Relaxed surfaces of WHf3N6 (Ia-3)

Miller indices refer to the conventional cell with roughly a = 9.9 Å. A slab's termination, or an adsorbate's site, needn't be the most stable one. Unless it was free, the lattice is the bulk crystal's, which may come from another functional.

A (111) slab (48 Hf, 96 N and 16 W atoms), relaxed in r2SCAN with the first 68 atoms held:
160
Lattice="14.0261 0 0 7.0131 12.147 0 0 0 25.6529" pbc="T T F"
N 9.017 0.745 10.871
N 12.068 0.771 10.945
N 1.647 1.31 10.945
N 3.15 3.966 10.871
N 8.873 7.436 10.871
N 7.324 10.066 10.945
Hf 13.732 2.194 11.155
Hf 12.567 5.231 11.155
Hf 17.239 8.268 11.155
Hf 12.273 10.795 11.155
Hf 19.286 10.795 11.155
Hf 9.06 11.305 11.155
W 3.507 2.024 11.395
W 10.52 2.024 11.395
W 7.013 8.098 11.395
W 14.026 8.098 11.395
Hf 7.307 1.855 11.635
Hf 4.966 4.891 11.635
Hf 8.766 5.401 11.635
Hf 15.779 5.401 11.635
Hf 10.814 7.928 11.635
Hf 15.485 10.965 11.635
N 5.366 2.739 11.844
N 8.971 3.278 11.844
N 6.702 6.13 11.844
N 3.863 0.083 11.919
N 12.023 3.304 11.919
N 5.153 8.76 11.919
N 10.831 5.841 12.253
N 17.578 6.459 12.253
N 13.669 11.994 12.253
N 13.981 6.336 12.427
N 15.575 8.94 12.427
N 12.523 9.018 12.427
N 14.072 1.762 13.226
N 8.516 11.227 13.226
N 19.491 11.305 13.226
N 10.474 1.639 13.4
N 3.195 2.257 13.4
N 7.37 8.251 13.4
N 16.03 4.794 13.734
N 10.163 8.015 13.734
N 15.886 11.485 13.734
N 7.324 1.968 13.809
N 5.055 4.82 13.809
N 8.66 5.359 13.809
Hf 3.212 0.17 14.018
Hf 5.26 2.697 14.018
Hf 12.273 2.697 14.018
Hf 9.06 3.207 14.018
Hf 6.719 6.243 14.018
Hf 5.554 9.28 14.018
W 0 0 14.258
W 7.013 0 14.258
W 3.507 6.073 14.258
W 10.52 6.073 14.258
Hf 15.485 2.867 14.498
Hf 14.32 5.904 14.498
Hf 11.979 8.94 14.498
Hf 8.766 9.45 14.498
Hf 15.779 9.45 14.498
Hf 17.827 11.977 14.498
N 12.379 6.788 14.707
N 15.984 7.327 14.707
N 13.715 10.179 14.707
N 5.153 0.662 14.782
N 10.876 4.132 14.782
N 5.01 7.353 14.782
N 5.471 3.161 7.532
N 8.553 3.158 7.532
N 7.015 5.828 7.532
N 7.235 0.066 7.809
N 3.453 5.848 7.809
N 10.351 6.232 7.809
N 14.29 5.952 7.974
N 12.036 8.942 7.974
N 15.752 9.4 7.974
N 15.773 3.39 8.073
N 9.075 8.939 8.073
N 17.23 11.965 8.073
W 7.013 4.049 8.215
Hf 12.252 6.737 8.328
Hf 16.091 7.242 8.328
Hf 13.735 10.314 8.328
Hf 5.64 1.247 8.463
Hf 10.126 4.261 8.463
Hf 5.273 6.639 8.463
Hf 8.711 1.286 8.668
Hf 3.771 3.96 8.668
W 14.191 4.189 8.685
Hf 8.557 6.901 8.668
W 10.558 9.91 8.685
W 17.329 10.195 8.685
Hf 11.956 0.828 8.889
Hf 1.753 1.379 8.889
N 13.663 2.021 8.915
Hf 7.331 9.94 8.889
N 19.47 10.822 8.915
N 8.945 11.451 8.915
N 12.202 4.675 9.103
N 17.903 8.23 9.103
N 11.974 11.39 9.103
N 3.778 1.805 9.434
N 10.573 2.37 9.434
N 6.687 7.972 9.434
N 6.993 2.225 9.584
N 8.603 4.943 9.584
N 5.443 4.979 9.584
N 15.517 7.175 10.34
N 12.482 7.268 10.34
N 14.08 9.851 10.34
N 14.422 4.201 10.563
N 10.453 9.704 10.563
N 17.204 10.389 10.563
N 13.631 3.897 15.09
N 17.862 9.856 15.09
N 10.586 10.541 15.09
N 1.545 0.83 15.313
N 12.535 0.923 15.313
N 6.959 10.394 15.313
N 8.583 3.119 16.069
N 5.423 3.155 16.069
N 7.034 5.873 16.069
N 7.339 0.126 16.218
N 3.453 5.728 16.218
N 10.248 6.293 16.218
N 15.851 3.423 16.55
N 9.065 8.855 16.55
N 17.162 12.015 16.55
N 14.389 6.077 16.738
N 12.094 8.794 16.738
N 15.595 9.423 16.738
Hf 12.274 6.719 16.764
Hf 16.097 7.27 16.764
Hf 13.708 10.305 16.764
Hf 5.469 1.197 16.985
W 13.861 3.909 16.968
Hf 10.255 4.138 16.985
Hf 5.315 6.812 16.985
W 17.736 10.05 16.968
W 10.481 10.335 16.968
Hf 8.753 1.459 17.19
Hf 3.9 3.837 17.19
Hf 8.386 6.851 17.19
Hf 11.961 0.856 17.325
Hf 1.774 1.361 17.325
Hf 7.304 9.931 17.325
W 7.013 4.049 17.438
N 12.279 4.708 17.58
N 17.836 8.28 17.58
N 11.964 11.306 17.58
N 13.762 2.146 17.679
N 19.313 10.845 17.679
N 9.003 11.303 17.679
N 3.675 1.866 17.844
N 10.573 2.25 17.844
N 6.791 8.032 17.844
N 7.011 2.27 18.121
N 5.474 4.94 18.121
N 8.555 4.937 18.121

A (332) slab (60 Hf, 120 N and 20 W atoms), relaxed in r2SCAN with the first 82 atoms held:
200
Lattice="14.0261 0 0 0 16.4471 0 0 0 26.6091" pbc="T T F"
Hf 5.26 4.109 11.19
Hf 12.273 4.109 11.19
N 8.873 0.752 11.495
Hf 3.212 1.621 11.63
Hf 1.459 4.36 11.633
N 10.876 5.655 11.692
N 0.357 13.957 11.729
W 0 1.495 11.896
W 7.013 1.495 11.896
N 13.669 5.481 12.063
N 3.15 13.782 12.1
Hf 10.814 1.37 12.162
Hf 12.567 15.077 12.159
N 5.153 2.238 12.296
N 1.647 11.18 12.635
Hf 1.753 15.328 12.602
Hf 8.766 15.328 12.602
N 7.058 7.536 12.688
N 9.017 10.61 12.66
N 12.068 10.649 12.729
Hf 13.732 12.087 12.687
Hf 4.966 14.827 12.69
N 6.702 16.083 12.681
N 1.548 2.504 12.765
N 12.523 2.581 12.752
N 10.208 8.054 12.773
N 3.461 7.445 12.88
N 3.552 0.031 13.026
W 3.507 11.962 12.953
W 10.52 11.962 12.953
N 5.465 4.972 13.141
N 10.831 15.869 13.134
N 8.516 4.895 13.154
N 0.311 7.84 13.225
Hf 2.047 9.097 13.216
Hf 7.307 11.836 13.219
N 8.971 13.274 13.178
N 12.023 13.313 13.246
N 13.981 16.387 13.219
Hf 5.26 8.595 13.304
Hf 12.273 8.595 13.304
N 5.366 12.743 13.271
N 1.86 5.238 13.61
Hf 10.226 6.106 13.744
Hf 8.472 8.846 13.748
N 7.37 1.995 13.844
N 3.863 10.141 13.807
W 0 5.981 14.01
W 7.013 5.981 14.01
N 10.163 1.821 14.214
N 6.656 9.966 14.177
Hf 5.554 3.116 14.273
Hf 3.801 5.855 14.276
N 12.166 6.724 14.411
Hf 1.753 3.367 14.716
Hf 8.766 3.367 14.716
N 8.66 15.665 14.749
Hf 6.719 0.125 14.802
Hf 11.979 2.865 14.805
N 13.715 4.121 14.796
N 0.045 12.022 14.802
N 2.003 15.096 14.775
N 5.055 15.135 14.843
N 8.562 6.989 14.88
N 5.51 7.067 14.866
N 3.195 12.539 14.887
N 10.474 11.931 14.995
W 3.507 0 15.068
W 10.52 0 15.068
N 10.565 4.516 15.141
N 3.818 3.908 15.248
N 1.958 1.312 15.292
N 6.968 4.425 15.333
N 1.503 9.381 15.269
N 12.478 9.458 15.255
N 7.324 12.326 15.34
Hf 9.06 13.582 15.33
Hf 0.294 16.322 15.334
N 12.379 0.782 15.386
N 5.01 1.351 15.361
Hf 5.26 13.081 15.419
Hf 12.273 13.081 15.419
N 0.212 4.843 7.549
N 3.179 4.65 7.935
Hf 12.649 6.029 8.149
N 1.733 2.117 8.29
N 12.031 1.759 8.354
N 6.799 6.71 8.395
N 9.074 1.74 8.507
Hf 13.763 3.079 8.469
Hf 4.988 5.795 8.528
Hf 1.728 6.112 8.48
Hf 8.813 6.318 8.482
N 7.013 15.07 8.486
N 3.462 15.099 8.732
N 10.34 15.514 8.681
N 9.041 4.346 8.826
N 10.813 7.005 8.788
N 3.452 7.435 8.755
W 10.522 2.813 8.92
W 3.32 3.044 8.868
N 5.406 3.659 8.94
N 5.471 12.444 8.928
N 8.543 12.457 8.94
N 0.247 15.234 8.883
Hf 2.053 0.093 9.029
N 13.996 7.171 8.994
Hf 7.336 2.922 9.123
N 12.064 4.34 9.123
Hf 12.245 16.09 9.109
Hf 5.259 16.01 9.259
Hf 8.545 16.304 9.426
N 1.747 12.742 9.45
W 7.006 13.438 9.471
N 3.872 1.192 9.652
Hf 10.125 13.69 9.663
N 7.258 9.501 9.776
Hf 3.763 13.407 9.932
W 0.147 13.615 9.892
N 6.687 1.059 10.007
N 10.146 9.35 10.116
Hf 5.633 10.739 10.161
N 12.183 14.2 10.228
N 8.681 6.702 10.446
Hf 6.753 7.652 10.415
Hf 8.686 10.86 10.431
N 1.984 6.064 10.538
N 4.992 6.119 10.532
N 13.66 11.55 10.489
N 0.074 2.996 10.551
W 3.541 7.591 10.616
W 10.634 7.671 10.594
Hf 1.749 10.899 10.591
N 3.173 3.582 10.674
Hf 11.941 10.423 10.705
N 8.603 14.542 10.669
N 5.436 14.581 10.657
N 10.453 2.926 10.79
N 1.917 8.84 10.946
N 1.486 0.387 11.029
N 12.465 0.497 11.008
Hf 0.312 7.341 11.043
N 3.778 11.41 11.041
N 10.566 12.018 10.967
N 7.321 3.445 11.075
Hf 9.109 4.749 11.127
N 12.411 8.326 11.103
N 4.942 8.823 11.093
N 6.954 11.912 11.142
N 8.877 9.732 15.678
Hf 1.442 13.127 15.796
N 0.326 6.442 15.939
Hf 3.242 10.509 15.942
N 10.916 14.684 15.907
W 6.859 10.377 15.978
Hf 10.908 10.26 16.268
N 3.101 6.218 16.375
N 5.221 11.125 16.4
N 13.815 14.487 16.375
Hf 12.472 7.633 16.484
W 14.006 10.487 16.466
Hf 1.721 7.931 16.657
Hf 13.708 4.623 16.79
Hf 8.777 7.893 16.768
N 7.072 0.201 16.889
N 9.062 3.142 16.882
N 1.525 3.693 16.921
Hf 5.027 7.424 16.873
N 12.081 3.104 17.048
W 3.725 4.483 17.04
W 10.476 4.682 17.012
N 6.769 8.7 17.031
N 1.552 11.463 17.003
N 12.485 11.541 16.976
N 10.218 0.564 17.057
N 3.564 8.798 17.112
N 3.455 16.428 17.087
N 10.708 8.421 17.229
Hf 2.087 1.704 17.341
Hf 12.204 1.125 17.427
Hf 7.311 4.396 17.385
N 11.963 5.727 17.444
N 5.489 14.05 17.428
N 8.464 14.069 17.357
N 0.287 0.556 17.526
N 8.999 5.753 17.518
N 14.017 8.872 17.46
N 5.326 5.317 17.583
Hf 5.258 1.325 17.695
Hf 8.378 1.427 17.959
N 3.766 2.788 18
Hf 10.179 15.215 18.022
W 0.004 15.205 18.112
W 7.073 15.158 18.05
N 6.769 2.628 18.288
Hf 3.972 14.996 18.406
N 12.202 15.542 18.682
N 1.62 14.687 18.764
N 8.502 16.082 19.073
N 5.42 16.168 19.073
